Relaxed structures: amorphous SiO2/HfO2 with an oxide layer of 75% Nd and 25% Nb

Each slab has the added oxide between SiO2 below and HfO2 above. Learned potentials melted, quenched and relaxed it. DFT then relaxed only its middle, for up to 12 steps.

A slab (Hf24Nb2Nd6O110Si24), relaxed in r2SCAN:
166
Lattice="10.5 0 0 0 10.5 0 0 0 30" pbc="T T F"
O 8.393 4.509 5.385
O 8.244 7.063 5.375
O 7.973 9.884 5.459
O 0.347 5.81 5.596
O 7.394 2.097 5.727
O 5.726 4.216 5.86
O 3.001 4.612 5.889
Si 9.213 5.822 5.911
O 9.852 1.128 6.063
Si 8.248 0.815 6.236
Si 7.237 3.66 6.163
Si 8.273 8.459 6.216
O 0.649 3.451 6.306
Si 1.443 4.853 6.399
O 4.195 2.248 6.496
Si 4.308 3.884 6.583
O 9.821 8.393 6.653
Si 0.405 1.994 6.943
O 1.873 1.411 7.194
O 9.158 5.789 7.538
O 1.326 9.439 7.463
Si 3.43 1.327 7.584
O 7.431 8.527 7.632
O 3.8 10.243 7.688
O 7.784 0.582 7.789
O 7.485 3.846 7.776
O 1.698 5.361 7.93
Si 0.031 8.687 8.056
O 4.382 4.26 8.187
O 10.147 2.132 8.339
O 3.086 7.684 8.25
Si 2.68 9.255 8.311
Si 8.338 4.94 8.634
Si 7.905 9.722 8.67
Si 1.965 6.646 8.869
O 0.535 7.417 8.926
O 9.495 9.501 9
O 3.798 1.893 9.056
Si 4.453 3.289 9.532
O 9.4 4.197 9.586
Si 10.245 2.866 9.741
O 7.663 5.869 9.845
O 2.374 9.549 9.872
O 7.051 9.92 10.028
O 5.925 3.044 10.177
O 1.227 3.356 10.191
O 2.454 5.932 10.191
O 9.605 1.823 10.761
O 3.641 3.834 10.841
Si 2.168 4.489 10.859
O 8.366 8.062 11.121
Si 8.134 6.477 11.32
Si 1.857 9.294 11.408
O 1.205 7.78 11.519
Si 7.479 9.359 11.513
O 0.608 10.309 11.566
Si 6.43 2.717 11.686
O 9.646 5.954 11.81
Si 9.887 0.752 11.938
O 7.703 3.521 12.056
O 1.443 5.009 12.223
O 8.494 10.429 12.229
Si 0.644 6.5 12.29
O 3.046 9.52 12.419
O 5.631 1.665 12.517
O 6.293 9.009 12.535
O 7.168 6.374 12.631
O 10.102 1.629 13.25
Nd 9.537 3.879 13.529
O 0.657 6.754 13.841
Nd 4.477 10.468 13.781
Nb 6.47 7.555 14.152
O 4.716 7.472 14.479
O 0.277 9.407 14.637
O 7.914 2.953 14.734
O 2.514 0.607 14.891
Nd 9.062 0.691 15.148
O 6.998 9.188 15.08
O 0.057 2.73 15.441
O 9.974 5.182 15.529
O 6.893 6.277 15.48
Si 1.41 10.178 15.538
O 5.265 3.718 15.555
Hf 0.477 7.446 15.648
Si 6.741 3.094 15.82
O 6.416 1.504 16.106
O 2.606 3.71 16.349
Nd 4.08 5.575 16.349
O 9.178 7.619 16.274
O 2.07 8.813 16.292
O 4.574 10.192 16.255
O 0.392 0.299 16.666
Nb 0.729 3.858 16.684
Hf 8.467 5.817 16.744
O 1.596 6.074 16.762
Hf 6.502 10.031 16.966
O 7.358 3.966 17.091
Nd 4.198 2.176 17.306
O 8.403 0.144 17.426
Hf 3.534 9.253 17.687
O 0.481 2.458 18.045
O 9.881 4.737 18.031
O 5.584 8.559 18.055
O 2.735 0.561 18.169
O 4.781 4.467 18.303
O 3.449 7.229 18.278
O 5.855 0.665 18.54
Hf 10.122 0.539 18.56
O 7.955 6.514 18.593
O 0.232 7.918 18.589
Hf 1.558 6.486 18.854
O 1.907 4.459 18.982
Nd 7.018 4.419 19.409
O 8.937 1.964 19.474
O 3.718 2.511 19.711
Hf 0.045 3.694 19.733
Hf 9.144 7.621 19.793
O 8.827 9.658 19.794
Hf 7.267 0.696 19.918
O 3.563 9.395 19.856
Hf 3.711 4.531 20.029
Hf 4.96 7.964 19.97
O 0.921 10.3 20.089
Hf 2.787 0.828 20.16
O 0.077 5.822 20.316
O 5.492 5.972 20.32
O 6.358 2.479 20.374
O 1.28 2.316 20.577
O 2.663 6.34 20.653
O 6.252 9.367 20.705
O 7.919 6.86 21.376
O 10.209 7.907 21.616
O 9.68 3.722 21.698
O 4.532 4.234 21.926
O 7.163 0.852 22.035
O 7.061 4.299 22.045
Hf 0.457 9.764 22
O 4.55 0.854 22.086
O 9.87 0.957 22.064
O 4.6 7.704 22.05
O 1.778 4.327 22.269
Hf 1.109 6.323 22.252
Hf 6.04 2.58 22.422
Hf 0.708 2.525 22.529
Hf 6.146 6.114 22.452
O 1.85 0.668 22.593
O 1.872 8.271 22.799
Hf 5.947 9.793 22.764
Hf 8.721 7.535 23.123
O 6.745 8.062 23.253
Hf 8.632 4.227 23.447
O 10.025 5.96 23.459
Hf 8.5 0.914 23.6
Hf 3.326 4.33 23.571
O 9.46 9.435 23.562
Hf 3.425 1.05 23.732
Hf 3.566 7.676 23.708
O 7.394 2.666 23.93
O 7.595 5.901 23.949
O 4.673 2.651 23.962
O 4.751 5.942 23.971
O 2.297 6.085 24.013
O 9.869 2.584 24.081
O 2.195 2.659 24.134
O 4.127 9.631 24.157
O 6.884 10.471 24.339

A slab (Hf24Nb2Nd6O110Si24), relaxed in r2SCAN:
166
Lattice="10.5 0 0 0 10.5 0 0 0 29" pbc="T T F"
O 4.413 2.258 5.032
O 3.94 5.146 5.082
O 2.058 3.404 5.221
O 4.41 7.723 5.336
O 5.436 10.142 5.423
O 2.868 0.084 5.492
O 1.858 6.798 5.491
O 9.622 7.086 5.54
Si 3.628 3.621 5.566
O 0.536 1.276 5.729
O 7.02 7.79 5.698
Si 4.308 0.776 5.78
Si 3.434 6.524 5.818
O 0.703 9.109 5.91
Si 5.616 8.594 5.987
Si 0.883 2.815 6.15
O 10.113 3.799 6.061
O 7.891 5.193 6.17
Si 0.564 7.515 6.168
Si 1.424 10.497 6.229
Si 8.194 6.815 6.291
Si 8.693 3.921 6.835
O 8.135 2.381 6.882
O 3.928 3.719 7.155
O 4.317 1.161 7.372
O 3.536 6.479 7.428
O 5.439 8.671 7.604
O 1.507 2.741 7.666
O 0.491 7.145 7.764
O 1.609 0.13 7.851
O 6.822 0.281 7.9
O 8.406 7.182 7.872
Si 4.563 2.6 8.109
Si 7.302 1.797 8.166
O 6.127 2.892 8.207
O 8.848 4.271 8.395
Si 1.221 1.483 8.653
O 10.126 1.452 8.844
Si 3.72 5.552 8.754
Si 9.74 7.282 8.81
Si 6.03 9.64 8.754
O 2.524 4.743 9.403
O 4.103 2.859 9.603
O 5.016 5.789 9.63
O 7.816 1.774 9.702
O 9.915 8.662 9.704
O 7.08 8.92 9.733
O 4.858 10.282 9.656
Si 8.88 4.657 9.948
O 9.702 6.082 9.941
O 1.878 1.863 10.019
Si 9.339 1.81 10.214
Si 2.703 3.26 10.351
O 7.383 4.891 10.456
O 9.582 3.363 10.703
Si 6.041 5.605 11.033
O 9.679 0.531 11.167
Si 9.825 9.406 11.167
Si 6.896 8.64 11.323
O 3.148 9.251 11.319
Si 4.409 10.317 11.253
O 6.527 7.1 11.482
O 2.303 3.539 11.804
O 4 1.199 11.857
O 8.445 8.839 11.931
O 5.78 9.616 11.95
O 0.549 8.974 12.161
O 5.419 4.921 12.284
Si 2.221 8.793 12.572
O 2.414 7.193 12.713
Nd 2.991 2.354 13.674
O 3.077 4.763 13.722
Si 2.134 6.045 13.874
Nd 9.447 7.453 13.879
O 2.591 9.633 13.895
O 0.53 5.827 13.956
O 4.839 0.852 14.447
Nd 5.092 5.563 14.527
O 5.305 7.999 14.556
O 0.89 1.717 14.961
O 8.47 1.79 15.027
Nb 4.539 9.617 15.061
O 7.811 6.908 15.25
O 2.623 6.574 15.347
O 6.734 4.257 15.403
O 0.254 8.001 15.494
O 4.209 3.282 15.574
O 9.954 4.306 15.748
Nb 9.902 2.385 15.934
Nd 6.314 2.038 16.026
Nd 1.106 10.053 16.221
Hf 0.812 6.225 16.424
O 5.959 10.009 16.392
O 3.328 9.622 16.464
Hf 8.168 4.992 16.587
O 8.752 9.281 16.72
Hf 7.041 8.177 16.8
Hf 3.352 3.313 17.343
O 1.757 4.559 17.327
O 10.075 1.09 17.388
O 2.28 1.658 17.425
O 8.257 3.132 17.483
O 9.661 6.095 17.638
O 7.224 6.288 17.734
O 5.16 7.845 17.748
O 4.979 2.09 18.122
O 1.587 7.037 18.06
Nd 4.374 10.068 18.445
O 4.667 4.743 18.48
O 1.401 9.897 18.579
Hf 9.046 9.962 18.601
O 7.517 8.59 18.81
O 7.571 0.774 19.08
Hf 1.447 1.476 19.306
O 0.087 3.185 19.296
Hf 1.327 4.812 19.321
Hf 4.801 6.695 19.309
Hf 8.508 6.86 19.372
Hf 8.593 2.445 19.457
O 2.744 3.268 19.492
O 9.935 8.399 19.583
Hf 1.546 8.168 19.65
O 3.541 8.396 19.712
Hf 5.005 3.193 19.793
O 6.905 3.384 19.948
O 10.061 0.767 20.009
O 3.184 0.734 20.073
O 10.215 5.812 20.09
O 2.94 5.918 20.062
O 6.622 6.192 20.103
O 1.413 1.974 21.635
O 4.914 1.972 21.633
O 8.415 1.972 21.633
O 1.413 7.225 21.643
O 4.912 7.223 21.637
O 8.418 7.222 21.64
O 1.415 4.699 21.835
O 4.914 4.698 21.834
O 8.417 4.697 21.833
O 1.416 9.947 21.832
O 4.916 9.946 21.83
O 8.419 9.945 21.832
Hf 3.166 0.561 22.118
Hf 6.668 0.56 22.117
Hf 10.167 0.561 22.119
Hf 3.165 5.813 22.126
Hf 6.666 5.811 22.124
Hf 10.166 5.813 22.127
Hf 1.414 3.225 23.221
Hf 4.915 3.223 23.219
Hf 8.416 3.223 23.219
Hf 1.416 8.477 23.225
Hf 4.916 8.476 23.221
Hf 8.418 8.475 23.223
O 3.167 1.93 23.589
O 6.665 1.931 23.587
O 10.163 1.929 23.592
O 3.164 4.371 23.649
O 6.665 4.371 23.647
O 10.165 4.37 23.649
O 3.171 7.182 23.597
O 6.663 7.182 23.592
O 10.164 7.18 23.601
O 3.165 9.623 23.645
O 6.667 9.623 23.644
O 10.168 9.622 23.648

A slab (Hf24Nb2Nd6O110Si24), relaxed in r2SCAN:
166
Lattice="10.5 0 0 0 10.5 0 0 0 30" pbc="T T F"
O 0.461 9.756 5.414
O 0.655 1.933 5.519
O 9.621 7.134 5.609
O 3.019 0.403 5.847
O 9.746 4.379 5.913
Si 1.363 0.512 6.023
Si 9.87 8.713 6.107
O 8.379 9.39 6.097
Si 10.28 2.947 6.504
O 5.738 10.232 6.527
Si 9.252 5.818 6.557
Si 4.124 10.233 6.904
O 8.962 2.128 7.042
O 7.651 5.815 6.962
O 4.944 6.432 7.04
O 3.642 8.702 6.965
Si 7.14 9.61 7.154
O 2.16 6.698 7.503
O 1.25 0.537 7.64
O 0.056 8.493 7.56
Si 3.674 7.267 7.675
O 0.745 3.134 7.82
Si 6.43 6.566 7.755
O 6.796 8.162 7.818
O 10.139 5.967 7.913
Si 0.728 7.141 8.156
O 7.773 0.113 8.268
O 4.055 0.388 8.398
Si 8.644 1.46 8.494
Si 0.999 1.764 8.676
O 10.059 1.316 9.31
O 6.143 5.999 9.276
O 3.961 7.389 9.271
O 7.79 2.419 9.538
Si 3.721 1.266 9.696
O 0.803 7.324 9.707
O 2.165 1.755 9.753
O 4.521 2.665 9.77
Si 4.972 6.541 10.259
O 4.354 5.143 10.804
O 4.06 0.369 10.999
O 2.268 8.96 10.998
Si 4.738 3.599 11.072
Si 0.969 8 11.133
Si 7.583 2.389 11.17
O 5.487 7.4 11.534
O 6.223 3.239 11.591
O 7.643 0.894 11.711
O 10.165 8.691 11.71
Si 3.026 10.023 11.909
O 8.681 3.275 12.023
O 1.521 6.72 11.986
O 3.685 3.248 12.277
O 1.911 0.496 12.537
O 0.497 4.21 12.581
Nd 8.591 9.752 12.836
O 7.191 5.779 12.854
Si 1.095 5.64 13.046
Si 6.209 7.043 12.992
Si 9.739 3.374 13.207
O 3.778 9.282 13.163
O 6.987 8.33 13.638
Si 3.204 3.737 13.718
O 10.042 1.89 13.829
O 2.525 5.252 13.804
O 0.041 6.349 14.042
O 5.477 0.519 14.208
O 5.152 6.518 14.152
Hf 1.248 0.861 14.302
O 2.116 2.756 14.39
O 9.295 4.134 14.617
Nd 6.61 4.546 14.601
O 10.346 9.836 14.582
Si 4.289 9.951 14.555
O 4.357 3.67 14.848
O 3.095 0.391 15.16
O 7.29 2.312 15.203
Si 6.256 1.117 15.522
Nb 9.803 5.832 15.724
Nd 3.454 6.665 15.722
O 4.583 8.807 15.676
O 7.919 5.877 16.019
O 9.42 7.824 16.073
Si 10.318 9.17 16.075
O 6.982 10.346 16.16
Hf 3.181 2.42 16.279
O 1.2 1.476 16.366
Nd 9.33 2.204 16.429
O 1.095 6.096 16.403
Nd 6.839 8.031 16.36
O 5.099 1.648 16.578
O 1.338 9.097 16.635
O 5.296 5.661 16.74
O 2.61 4.132 17.031
O 9.587 10.268 17.036
O 9.719 4.386 17.297
Hf 1.487 0.102 18.044
O 3.091 1.601 18.27
Hf 1.634 5.358 18.278
Nd 5.205 0.01 18.392
O 7.552 1.554 18.432
O 3.245 6.492 18.377
O 5.168 7.853 18.421
O 7.2 6.684 18.513
O 7.251 9.35 18.494
O 10.398 1.523 18.582
Nb 5.285 5.718 18.595
O 10.376 6.458 18.689
O 6.748 4.296 18.926
Hf 8.634 5.332 18.861
O 3.022 9.547 18.902
Hf 8.864 10.45 19.032
O 0.289 9.513 19.268
O 4.237 4.274 19.369
O 1.534 3.892 19.717
Hf 3.368 2.64 20.028
Hf 7.148 2.63 20.022
Hf 3.655 7.989 19.976
O 8.94 3.801 20.11
Hf 6.851 8.078 20.09
Hf 0.084 2.598 20.212
Hf 10.378 7.799 20.203
O 5.249 1.718 20.298
O 5.271 6.551 20.55
O 1.779 7.009 20.538
O 8.674 9.034 20.48
O 5.255 9.264 20.492
O 1.75 1.417 20.635
O 8.714 6.503 20.611
O 8.766 1.311 20.65
O 3.498 2.543 22.247
O 7 2.544 22.248
O 0.003 7.795 22.244
O 3.501 7.794 22.245
O 7.003 7.795 22.245
O 0.001 2.542 22.25
O 0 0.015 22.444
O 3.5 0.016 22.441
O 7.002 0.018 22.442
O 3.501 5.267 22.443
O 6.998 5.266 22.442
O 10.498 5.267 22.444
Hf 1.75 1.13 22.732
Hf 5.251 1.131 22.73
Hf 8.752 1.132 22.733
Hf 1.749 6.38 22.728
Hf 5.25 6.382 22.729
Hf 8.748 6.38 22.73
Hf -0.001 3.794 23.834
Hf 3.5 3.794 23.832
Hf 6.998 3.794 23.832
Hf 0 9.042 23.831
Hf 3.5 9.045 23.83
Hf 7.001 9.045 23.83
O 1.75 2.499 24.205
O 5.249 2.498 24.202
O 8.751 2.5 24.205
O 1.749 7.749 24.199
O 8.75 7.749 24.201
O 5.252 7.75 24.2
O 1.75 4.94 24.255
O 5.249 4.94 24.257
O 8.746 4.94 24.258
O 1.751 10.19 24.258
O 5.25 10.191 24.254
O 8.749 10.191 24.259

A slab (Hf24Nb2Nd6O110Si24), relaxed in r2SCAN:
166
Lattice="10.5 0 0 0 10.5 0 0 0 30" pbc="T T F"
O 3.448 8.718 5.404
O 6.03 9.548 5.534
O 0.634 7.739 5.559
O 8.596 8.468 5.893
O 4.009 0.845 6.001
Si 2.166 7.961 6.13
Si 4.506 9.771 6.116
O 7.993 0.663 6.166
O 9.42 3.087 6.284
Si 7.485 9.611 6.307
O 9.349 5.873 6.376
O 2.666 6.396 6.356
Si 9.773 7.464 6.449
O 3.148 3.468 6.468
O 10.472 0.589 6.55
Si 9.185 1.55 6.844
Si 3.411 1.947 7.063
Si 9.834 4.478 7.089
Si 2.521 4.906 7.064
O 0.948 4.583 7.238
O 1.863 9.152 7.245
Si 1.078 0.036 7.606
O 2.069 1.305 7.721
O 4.611 9.432 7.713
O 7.209 9.273 7.87
O 10.144 7.732 8.025
O 8.902 1.745 8.444
O 4.399 2.02 8.361
O 6.821 3.289 8.415
O 3.348 5.159 8.422
O 9.188 4.302 8.578
Si 5.838 8.989 8.668
O 0.243 10.16 8.946
Si 8.291 3.088 9.075
O 5.655 7.423 9.056
Si 5.567 2.701 9.241
Si 10.315 8.675 9.398
Si 3.503 4.515 9.924
O 4.985 3.919 10.099
O 5.842 9.75 10.098
O 3.666 8.436 10.181
O 6.268 1.699 10.267
O 2.505 3.253 10.266
Si 4.663 7.162 10.385
O 1.064 8.303 10.41
O 9.03 8.78 10.391
O 2.333 0.306 10.479
O 8.47 3.099 10.656
O 3.609 5.927 10.718
Si 2.416 9.193 10.875
Si 1.998 1.847 11.046
O 0.387 2.08 11.117
Si 6.112 0.404 11.19
O 5.688 7.037 11.64
Si 9.706 3.026 11.688
Si 8.574 9.231 11.914
O 7.485 10.444 11.924
O 10.141 4.523 12.209
O 5.03 0.739 12.336
O 2.57 8.854 12.425
O 2.616 1.817 12.509
O 7.965 7.86 12.56
Si 6.701 6.892 12.908
O 9.74 9.705 12.916
O 9.024 2.552 13.072
O 7.362 5.432 13.347
Si 3.97 1.51 13.41
Nd 0.693 7.827 13.386
Nb 9.073 4.632 13.884
O 4.175 2.886 14.186
O 5.854 7.313 14.2
O 9.918 6.119 14.38
Nd 3.905 8.669 14.422
O 3.716 0.403 14.535
O 2.393 6.806 14.636
Nd 9.172 1.005 14.744
O 1.61 9.333 14.791
O 9.326 3.598 15.441
O 0.672 1.309 15.658
O 6.539 3.613 15.852
Nd 2.735 2.615 16.017
Nd 6.179 5.9 16.111
O 9.678 9.685 16.096
O 7.1 1 16.411
O 1.192 4.602 16.425
Nb 1.079 9.994 16.409
Hf 2.279 6.306 16.522
O 7.151 8.589 16.487
O 4.151 7.722 16.596
Si 6.138 2.428 16.8
O 3.939 4.928 16.825
O 4.74 1.629 16.854
O 8.393 5.806 17.013
O 1.181 8.009 17.001
Si 6.983 10.005 17.158
O 2.563 0.385 17.299
Hf 9.81 4.352 17.369
Nd 9.344 7.898 17.69
O 5.659 9.873 18.207
O 8.47 2.861 18.27
O 8.115 10.203 18.337
O 0.447 2.715 18.424
O 5.93 3.099 18.369
O 0.155 5.947 18.412
O 5.723 6.268 18.482
Hf 4.433 7.959 18.53
O 0.254 10.117 18.457
O 3.227 2.827 18.561
Hf 4.006 0.867 18.714
Hf 4.229 4.593 18.833
O 2.999 6.543 18.773
Hf 9.526 1.242 18.905
O 3.228 9.353 19.277
O 8.013 8.035 19.758
Hf 1.655 2.882 20.035
Hf 7.151 3.102 20.003
Hf 1.305 6.124 20.019
O 8.105 4.807 20.065
Hf 6.961 6.389 20.115
Hf 1.465 9.888 20.06
Hf 6.887 9.91 20.094
O 2.654 1.09 20.233
O 2.76 4.604 20.231
O 8.032 1.201 20.319
O 5.427 0.878 20.362
O 5.518 8.137 20.449
O 5.544 4.541 20.496
O 0.605 8.044 20.457
O 0.193 1.111 20.554
O 0.299 4.475 20.603
O 1.432 2.83 22.166
O 6.682 2.82 22.167
O 1.434 6.318 22.161
O 6.683 6.322 22.164
O 1.434 9.821 22.166
O 6.685 9.816 22.167
O 4.157 2.819 22.36
O 9.405 2.824 22.358
O 4.159 6.319 22.357
O 9.408 6.322 22.354
O 4.158 9.818 22.358
O 9.41 9.825 22.36
Hf 0.025 4.573 22.648
Hf 5.274 4.571 22.65
Hf 0.025 8.071 22.645
Hf 0.022 1.075 22.65
Hf 5.273 1.069 22.651
Hf 5.277 8.069 22.65
Hf 2.688 2.821 23.749
Hf 2.689 6.319 23.746
Hf 7.942 6.32 23.748
Hf 2.69 9.818 23.748
Hf 7.94 9.819 23.749
Hf 7.939 2.821 23.75
O 1.396 1.077 24.119
O 6.645 1.07 24.12
O 1.397 4.577 24.123
O 6.648 4.574 24.12
O 1.398 8.07 24.117
O 6.649 8.071 24.124
O 3.836 1.067 24.173
O 9.086 1.072 24.175
O 3.839 4.569 24.174
O 9.089 4.571 24.173
O 3.838 8.069 24.174
O 9.09 8.07 24.17

A slab (Hf24Nb2Nd6O110Si24), relaxed in r2SCAN:
166
Lattice="10.5 0 0 0 10.5 0 0 0 30" pbc="T T F"
O 0.962 0.732 5.505
O 6.463 9.793 5.452
O 8.982 10.395 5.512
O 3.79 0.089 5.733
O 8.366 7.775 5.689
O 9.45 2.54 5.753
O 7.145 3.904 5.832
Si 7.912 9.303 6.03
Si 9.97 1.032 6.113
O 9.337 5.275 6.062
O 4.889 5.607 6.136
O 4.597 8.189 6.18
Si 5.062 9.721 6.29
Si 2.286 0.317 6.369
O 4.737 3.018 6.376
Si 8.681 3.822 6.4
Si 5.747 4.28 6.567
Si 9.066 6.73 6.744
Si 4.341 6.861 7.041
O 0.046 7.358 7.074
O 1.889 9.407 7.081
O 2.49 1.681 7.243
O 2.732 6.909 7.386
Si 3.699 2.698 7.565
Si 1.471 7.931 7.638
O 9.979 0.842 7.729
O 7.829 9.237 7.664
O 5.452 10.163 7.829
O 8.748 3.639 8.02
O 8.011 6.479 8.004
O 3.157 4.156 8.106
O 6.177 4.528 8.118
O 5.326 6.929 8.35
O 0.675 4.201 8.744
Si 6.609 5.971 8.725
Si 6.807 9.943 8.719
O 4.516 2.015 8.784
O 7.793 0.649 9.243
Si 9.427 0.707 9.248
O 1.411 8.231 9.195
Si 9.746 3.61 9.287
Si 2.154 4.214 9.399
O 9.866 2.114 9.925
O 6.197 9.308 10.065
O 10.063 9.924 10.067
O 2.442 2.788 10.187
Si 3.946 2.104 10.303
O 2.251 5.57 10.297
O 6.869 5.838 10.313
O 9.12 4.505 10.483
Si 0.675 8.805 10.492
O 4.175 0.605 10.854
O 0.256 7.371 11.184
O 4.645 3.154 11.288
Si 7.819 4.977 11.312
Si 5.357 10.029 11.274
O 1.831 9.475 11.439
Si 1.422 6.239 11.557
O 7.002 3.698 11.947
O 4.457 8.81 11.889
O 6.393 0.242 12.249
O 0.868 5.044 12.42
Si 2.929 8.708 12.358
Si 5.428 3.822 12.51
O 2.424 7.165 12.517
O 8.263 5.803 12.615
O 4.961 5.275 12.956
O 9.633 1.762 13.476
O 0.005 9.454 13.699
Nd 7.188 1.536 13.788
O 5.414 2.967 13.905
O 2.906 9.318 13.891
Nd 0.206 3.828 14.075
Si 8.248 5.679 14.244
Nb 10.379 0.461 14.642
O 8.275 4.08 14.735
O 9.743 6.145 14.683
O 6.954 6.457 14.825
O 5.604 9.812 14.902
O 1.474 1.595 14.986
Nd 0.836 7.637 15.07
Si 4.064 9.302 15.068
Nd 4.793 5.213 15.171
O 2.317 5.451 15.296
O 4.312 7.753 15.474
O 8.667 0.909 15.697
O 8.379 8.607 15.854
Hf 6.469 8.171 15.961
O 3.327 10.221 16.22
O 0.231 9.858 16.322
O 0.181 3.8 16.423
Nb 2.473 1.413 16.661
O 3.233 3.19 16.775
Nd 8.47 3.27 17.032
O 6.063 3.511 16.953
Hf 1.74 4.787 17.048
O 0.848 6.669 17.25
O 5.92 6.653 17.204
Hf 8.917 9.921 17.211
O 6.598 9.542 17.625
O 1.208 1.518 17.893
O 3.826 1.255 18.337
O 8.661 1.199 18.387
Hf 4.864 3.198 18.435
O 3.587 5.171 18.443
O 8.793 5.164 18.568
O 9.226 8.343 18.653
O 4.204 8.442 18.846
Hf 10.322 6.535 18.939
Hf 5.134 6.565 18.946
Hf 5.215 10.288 18.949
O 0.998 4.633 19.102
O 6.084 1.784 19.323
O 5.954 4.619 19.528
O 1.395 9.722 19.688
Nd 2.084 1.282 20.075
O 6.723 7.015 20.07
Hf 7.867 1.33 20.209
O 1.387 6.907 20.178
Hf 2.547 5.084 20.279
Hf 7.747 5.077 20.263
Hf 2.7 8.503 20.282
Hf 8.059 8.543 20.308
O 6.656 10.005 20.303
O 3.497 3.3 20.527
O 8.608 3.215 20.669
O 3.861 10.246 20.728
O 3.885 6.615 20.765
O 9.139 6.678 20.772
O 9.117 10.272 20.813
O 2.601 1.477 22.414
O 7.854 1.482 22.4
O 2.602 4.966 22.421
O 7.855 4.978 22.4
O 2.604 8.464 22.413
O 7.857 8.476 22.397
O 5.125 1.478 22.597
O 10.379 1.478 22.609
O 5.127 4.976 22.603
O 10.38 4.977 22.612
O 5.128 8.475 22.593
O 10.383 8.479 22.604
Hf 4.007 3.226 22.899
Hf 9.264 3.229 22.892
Hf 4.01 6.724 22.898
Hf 9.265 6.729 22.888
Hf 4.011 10.225 22.891
Hf 9.266 10.228 22.889
Hf 1.347 1.474 24
Hf 6.595 1.479 23.982
Hf 1.345 4.973 24.005
Hf 6.599 4.979 23.985
Hf 1.347 8.474 23.998
Hf 6.598 8.478 23.98
O 7.886 10.229 24.349
O 0.195 3.226 24.429
O 2.638 3.219 24.378
O 5.447 3.228 24.419
O 7.886 3.232 24.357
O 0.194 6.729 24.425
O 2.637 6.723 24.373
O 5.447 6.732 24.419
O 7.887 6.732 24.352
O 0.196 10.226 24.426
O 2.639 10.22 24.361
O 5.447 10.228 24.412
